Relaxed structures from a DFT study of Mo(CO)6 adsorbed on amorphous HfO2 with 6.7 OH per nm²

They can include metastable forms and reference structures, such as a clean host or a free molecule. Learned potentials proposed many of the starting structures, and made any amorphous part.

A slab (C6H14Hf28MoO69), relaxed in r2SCAN+rVV10 with the first 49 atoms held:
118
Lattice="11.0452 0 0 -0.3012 10.8186 0 0 0 34" pbc="T T F"
H 3.936 6.808 5
O 4.146 7.473 5.655
H 0.503 1.544 6.021
H 2.618 3.776 6.006
O 1.034 0.885 6.479
O 1.971 3.436 6.627
H 6.892 8.544 6.691
O 1.544 9.102 6.869
O 9.528 8.735 7.066
Hf 3.057 7.979 7.209
H 4.377 10.627 7.22
O 2.018 6.307 7.3
O 4.565 9.685 7.311
O 6.901 8.257 7.61
Hf -0.088 9.996 7.559
O 10.165 4.413 7.75
Hf 2.333 1.742 7.914
O 4.261 1.958 7.916
Hf 1.026 4.792 7.981
H 6.879 6.044 7.958
O 9.872 0.572 8.287
O 6.962 5.309 8.578
O 7.571 2.533 8.751
Hf 8.725 8.243 8.782
O 1.72 0.124 8.932
Hf 5.617 9.168 9.042
O 1.548 3.061 9.13
Hf 8.717 4.309 9.109
O 3.958 7.954 9.117
Hf 5.618 2.347 9.356
O 9.403 6.454 9.389
O 10.53 9.066 9.431
O 5.564 0.263 9.567
Hf 8.797 1.012 9.78
O 7.66 9.826 9.836
O 0.983 5.385 9.872
O 5.046 4.194 9.951
O 6.887 7.56 9.973
O 9.74 2.813 10.215
Hf 6.206 5.764 10.69
O 1.466 8.172 10.661
Hf 0.733 10.249 10.7
Hf -0.152 6.857 10.828
Hf 0.517 3.438 10.92
O 7.726 4.499 10.956
O 4.279 2.079 11.061
O 6.846 1.814 11.203
Hf 3.387 7.977 11.179
O 5.192 9.052 11.168
O 9.96 0.162 11.26
O 0.986 1.473 11.335
O 4.175 6.113 11.329
Hf 5.151 0.299 11.632
O 10.293 5.041 11.59
O 2.798 10.174 11.55
Hf 7.385 8.696 11.744
Hf 4.027 4.005 11.763
O 9.406 8.093 11.791
O 2.094 3.869 12.16
O 6.733 6.884 12.468
O 6.686 10.457 12.485
Hf 7.481 3.126 12.61
O 5.77 4.237 12.614
O 0.451 9.901 12.732
O 0.389 6.873 12.919
Hf 10.793 1.065 12.985
O 8.862 1.723 13.245
O -0.064 3.154 13.197
O 3.017 8.108 13.242
O 4.426 0.172 13.526
Hf 10.222 5.146 13.576
O 8.278 4.691 13.803
Hf 10.156 8.591 13.757
O 7.944 8.766 13.836
Hf 2.251 10.083 13.762
H 5.795 4.855 13.936
O 3.203 5.194 14.02
Hf 7.916 0.132 14.131
O 1.572 1.221 14.078
O 6.574 1.864 14.109
Hf 1.86 3.324 14.163
O 3.9 2.853 14.322
Hf 7.413 6.688 14.375
Hf 1.93 6.797 14.374
O 9.632 10.528 14.397
O 9.452 6.827 14.604
O 0.747 5.049 14.81
O 5.88 5.298 14.854
O 0.992 8.618 14.868
Hf 4.936 1.319 15.096
O 3.155 10.641 15.7
O 6.271 10.69 15.719
Hf 4.182 4.661 15.811
O 6.616 7.65 15.944
H 6.163 9.754 15.978
O 10.231 2.585 16.05
O 2.952 6.45 16.173
O 2.331 3.592 16.256
H 6.026 7.143 16.523
H 2.637 10.611 16.509
O 5.03 2.793 16.625
H 1.661 4.19 16.609
C 10.142 1.872 16.94
O 9.357 8.8 16.895
H 3.161 6.912 16.988
H 5.391 2.75 17.512
O 4.902 5.527 17.497
C 9.432 9.782 17.464
H 5.636 5.177 18.005
O 2.069 0.135 18.442
C 0.944 0.334 18.51
Mo 9.974 0.677 18.592
C 7.957 1.064 18.631
O 6.845 1.329 18.672
C 10.305 2.319 19.773
C 9.495 10.337 20.285
O 10.501 3.228 20.436
O 9.393 9.699 21.224

A slab (C6H14Hf28MoO69), relaxed in r2SCAN+rVV10 with the first 49 atoms held:
118
Lattice="11.0452 0 0 -0.3012 10.8186 0 0 0 34" pbc="T T F"
H 3.936 6.808 5
O 4.146 7.473 5.655
H 0.503 1.544 6.021
H 2.618 3.776 6.006
O 1.034 0.885 6.479
O 1.971 3.436 6.627
H 6.892 8.544 6.691
O 1.544 9.102 6.869
O 9.528 8.735 7.066
Hf 3.057 7.979 7.209
H 4.377 10.627 7.22
O 2.018 6.307 7.3
O 4.565 9.685 7.311
O 6.901 8.257 7.61
Hf -0.088 9.996 7.559
O 10.165 4.413 7.75
Hf 2.333 1.742 7.914
O 4.261 1.958 7.916
Hf 1.026 4.792 7.981
H 6.879 6.044 7.958
O 9.872 0.572 8.287
O 6.962 5.309 8.578
O 7.571 2.533 8.751
Hf 8.725 8.243 8.782
O 1.72 0.124 8.932
Hf 5.617 9.168 9.042
O 1.548 3.061 9.13
Hf 8.717 4.309 9.109
O 3.958 7.954 9.117
Hf 5.618 2.347 9.356
O 9.403 6.454 9.389
O 10.53 9.066 9.431
O 5.564 0.263 9.567
Hf 8.797 1.012 9.78
O 7.66 9.826 9.836
O 0.983 5.385 9.872
O 5.046 4.194 9.951
O 6.887 7.56 9.973
O 9.74 2.813 10.215
Hf 6.206 5.764 10.69
O 1.466 8.172 10.661
Hf 0.733 10.249 10.7
Hf -0.152 6.857 10.828
Hf 0.517 3.438 10.92
O 7.726 4.499 10.956
O 4.279 2.079 11.061
O 6.846 1.814 11.203
Hf 3.387 7.977 11.179
O 5.192 9.052 11.168
O 9.962 0.162 11.259
O 0.988 1.474 11.336
O 4.175 6.114 11.329
Hf 5.152 0.299 11.632
O 10.294 5.042 11.591
O 2.799 10.175 11.551
Hf 7.385 8.696 11.744
Hf 4.028 4.005 11.763
O 9.407 8.093 11.792
O 2.095 3.872 12.158
O 6.734 6.885 12.469
O 6.687 10.457 12.486
Hf 7.481 3.127 12.609
O 5.771 4.239 12.614
O 0.451 9.903 12.732
O 0.389 6.874 12.92
Hf 10.793 1.066 12.984
O 8.862 1.723 13.241
O -0.062 3.156 13.195
O 3.018 8.109 13.243
O 4.428 0.172 13.526
Hf 10.222 5.147 13.577
O 8.278 4.695 13.801
Hf 10.156 8.593 13.758
O 7.945 8.767 13.837
Hf 2.252 10.083 13.762
H 5.796 4.857 13.937
O 3.204 5.195 14.021
Hf 7.917 0.133 14.131
O 1.571 1.224 14.081
O 6.576 1.866 14.109
Hf 1.862 3.326 14.161
O 3.901 2.855 14.321
Hf 7.415 6.69 14.377
Hf 1.93 6.799 14.374
O 9.633 10.53 14.397
O 9.454 6.83 14.61
O 0.749 5.05 14.809
O 5.88 5.3 14.855
O 0.994 8.619 14.868
Hf 4.937 1.32 15.096
O 3.155 10.643 15.699
O 6.273 10.694 15.72
Hf 4.183 4.661 15.811
O 6.623 7.65 15.948
O 10.083 2.701 15.986
H 6.167 9.759 15.984
O 2.952 6.449 16.174
O 2.328 3.593 16.256
H 6.034 7.144 16.528
H 2.627 10.634 16.502
O 5.027 2.792 16.626
H 1.661 4.197 16.604
C 10.045 1.999 16.888
H 3.16 6.911 16.989
O 9.386 8.905 16.969
H 5.362 2.745 17.523
O 4.902 5.525 17.498
C 9.46 9.904 17.51
H 5.638 5.174 18.002
O 2.088 0.425 18.376
C 0.958 0.585 18.452
Mo 9.977 0.847 18.575
C 7.946 1.141 18.66
O 6.824 1.353 18.721
C 10.27 2.552 19.672
O 10.448 3.501 20.281
C 9.617 10.583 20.325
O 9.59 9.998 21.304

A slab (C6H14Hf28MoO69), relaxed in r2SCAN+rVV10 with the first 49 atoms held:
118
Lattice="11.0452 0 0 -0.3012 10.8186 0 0 0 34" pbc="T T F"
H 3.936 6.808 5
O 4.146 7.473 5.655
H 0.503 1.544 6.021
H 2.618 3.776 6.006
O 1.034 0.885 6.479
O 1.971 3.436 6.627
H 6.892 8.544 6.691
O 1.544 9.102 6.869
O 9.528 8.735 7.066
Hf 3.057 7.979 7.209
H 4.377 10.627 7.22
O 2.018 6.307 7.3
O 4.565 9.685 7.311
O 6.901 8.257 7.61
Hf -0.088 9.996 7.559
O 10.165 4.413 7.75
Hf 2.333 1.742 7.914
O 4.261 1.958 7.916
Hf 1.026 4.792 7.981
H 6.879 6.044 7.958
O 9.872 0.572 8.287
O 6.962 5.309 8.578
O 7.571 2.533 8.751
Hf 8.725 8.243 8.782
O 1.72 0.124 8.932
Hf 5.617 9.168 9.042
O 1.548 3.061 9.13
Hf 8.717 4.309 9.109
O 3.958 7.954 9.117
Hf 5.618 2.347 9.356
O 9.403 6.454 9.389
O 10.53 9.066 9.431
O 5.564 0.263 9.567
Hf 8.797 1.012 9.78
O 7.66 9.826 9.836
O 0.983 5.385 9.872
O 5.046 4.194 9.951
O 6.887 7.56 9.973
O 9.74 2.813 10.215
Hf 6.206 5.764 10.69
O 1.466 8.172 10.661
Hf 0.733 10.249 10.7
Hf -0.152 6.857 10.828
Hf 0.517 3.438 10.92
O 7.726 4.499 10.956
O 4.279 2.079 11.061
O 6.846 1.814 11.203
Hf 3.387 7.977 11.179
O 5.192 9.052 11.168
O 9.978 0.156 11.244
O 0.989 1.482 11.342
O 4.172 6.113 11.328
Hf 5.16 0.3 11.638
O 10.297 5.036 11.594
O 2.799 10.174 11.55
Hf 4.024 4.005 11.762
O 9.404 8.09 11.793
Hf 7.379 8.701 11.752
O 2.087 3.871 12.164
O 6.734 6.886 12.471
O 6.686 10.458 12.508
Hf 7.478 3.124 12.608
O 5.768 4.245 12.608
O 0.455 9.902 12.728
O 0.39 6.869 12.917
Hf 10.791 1.06 12.979
O 8.856 1.709 13.2
O -0.076 3.151 13.239
O 3.019 8.11 13.244
O 4.421 0.166 13.529
Hf 10.223 5.15 13.578
Hf 10.157 8.591 13.75
O 8.283 4.689 13.815
O 7.943 8.763 13.845
Hf 2.248 10.085 13.762
H 5.795 4.867 13.926
O 3.199 5.198 14.016
O 1.566 1.227 14.082
O 6.562 1.871 14.095
Hf 7.924 0.146 14.16
Hf 1.863 3.326 14.163
O 3.899 2.858 14.321
Hf 7.42 6.694 14.381
Hf 1.93 6.803 14.373
O 9.639 10.517 14.38
O 9.46 6.833 14.622
O 0.741 5.047 14.821
O 5.881 5.307 14.846
O 0.991 8.618 14.861
Hf 4.931 1.317 15.092
O 3.115 10.674 15.71
O 6.212 10.669 15.694
Hf 4.189 4.668 15.804
O 6.646 7.634 15.97
H 6.109 9.734 15.955
O 8.769 1.706 16.062
O 2.959 6.457 16.164
O 2.327 3.619 16.26
H 2.522 10.734 16.465
O 5.036 2.796 16.627
H 1.682 4.274 16.554
H 6.06 7.128 16.553
C 9.25 2.104 17.023
H 3.154 6.908 16.989
H 5.362 2.81 17.528
O 4.887 5.518 17.502
O -0.036 5.564 17.802
C 10.644 4.535 18.128
H 5.576 5.157 18.061
O 1.676 1.185 18.159
C 0.727 1.771 18.39
Mo 9.972 2.707 18.821
C 8.132 3.519 19.136
O 7.07 3.932 19.255
C 9.295 0.933 19.6
O 8.607 10.773 20.04
C 10.609 3.234 20.714
O 10.937 3.511 21.77

A slab (C6H14Hf28MoO69), relaxed in r2SCAN+rVV10 with the first 49 atoms held:
118
Lattice="11.0452 0 0 -0.3012 10.8186 0 0 0 34" pbc="T T F"
H 3.936 6.808 5
O 4.146 7.473 5.655
H 0.503 1.544 6.021
H 2.618 3.776 6.006
O 1.034 0.885 6.479
O 1.971 3.436 6.627
H 6.892 8.544 6.691
O 1.544 9.102 6.869
O 9.528 8.735 7.066
Hf 3.057 7.979 7.209
H 4.377 10.627 7.22
O 2.018 6.307 7.3
O 4.565 9.685 7.311
O 6.901 8.257 7.61
Hf -0.088 9.996 7.559
O 10.165 4.413 7.75
Hf 2.333 1.742 7.914
O 4.261 1.958 7.916
Hf 1.026 4.792 7.981
H 6.879 6.044 7.958
O 9.872 0.572 8.287
O 6.962 5.309 8.578
O 7.571 2.533 8.751
Hf 8.725 8.243 8.782
O 1.72 0.124 8.932
Hf 5.617 9.168 9.042
O 1.548 3.061 9.13
Hf 8.717 4.309 9.109
O 3.958 7.954 9.117
Hf 5.618 2.347 9.356
O 9.403 6.454 9.389
O 10.53 9.066 9.431
O 5.564 0.263 9.567
Hf 8.797 1.012 9.78
O 7.66 9.826 9.836
O 0.983 5.385 9.872
O 5.046 4.194 9.951
O 6.887 7.56 9.973
O 9.74 2.813 10.215
Hf 6.206 5.764 10.69
O 1.466 8.172 10.661
Hf 0.733 10.249 10.7
Hf -0.152 6.857 10.828
Hf 0.517 3.438 10.92
O 7.726 4.499 10.956
O 4.279 2.079 11.061
O 6.846 1.814 11.203
Hf 3.387 7.977 11.179
O 5.192 9.052 11.168
O 9.961 0.165 11.258
O 0.982 1.479 11.338
O 4.17 6.112 11.326
O 2.799 10.178 11.547
Hf 5.155 0.301 11.635
O 10.298 5.037 11.596
Hf 4.022 4.007 11.761
O 9.401 8.091 11.795
Hf 7.376 8.689 11.753
O 2.087 3.865 12.161
O 6.727 6.881 12.469
O 6.689 10.455 12.5
Hf 7.478 3.123 12.611
O 5.769 4.235 12.604
O 0.456 9.901 12.726
O 0.395 6.869 12.91
Hf 10.789 1.064 12.986
O -0.073 3.154 13.236
O 3.024 8.115 13.241
O 8.857 1.722 13.264
O 4.423 0.169 13.527
Hf 10.232 5.148 13.581
Hf 10.16 8.593 13.746
O 8.282 4.705 13.8
Hf 2.249 10.089 13.759
H 5.774 4.882 13.903
O 7.927 8.749 13.858
O 3.206 5.194 14.004
O 1.574 1.223 14.069
O 6.561 1.862 14.097
Hf 7.914 0.126 14.151
Hf 1.864 3.329 14.166
O 3.898 2.862 14.318
Hf 7.439 6.672 14.386
Hf 1.939 6.799 14.364
O 9.631 10.515 14.367
O 9.479 6.838 14.621
O 0.76 5.055 14.813
O 5.864 5.321 14.822
O 0.986 8.613 14.862
Hf 4.926 1.328 15.093
O 3.133 10.652 15.705
O 6.234 10.725 15.723
Hf 4.193 4.673 15.803
O 6.785 7.489 16.089
H 6.141 9.825 16.074
O 2.971 6.463 16.151
O 2.353 3.594 16.251
H 2.577 10.618 16.488
O 5.061 2.813 16.613
H 1.681 4.163 16.641
H 6.151 6.979 16.621
O 9.638 4.868 16.912
H 3.189 6.944 16.953
O 8.743 9.621 17.014
H 5.588 2.846 17.412
O 4.916 5.541 17.482
C 9.793 5.801 17.552
C 9.128 8.756 17.648
H 5.525 5.204 18.14
O 1.761 8.436 18.087
C 0.735 8.002 18.347
Mo 9.921 7.34 18.918
C 8.037 6.762 19.478
O 6.986 6.421 19.771
C 10.783 6.02 20.227
C 9.912 8.746 20.405
O 0.228 5.295 20.961
O 9.892 9.516 21.249
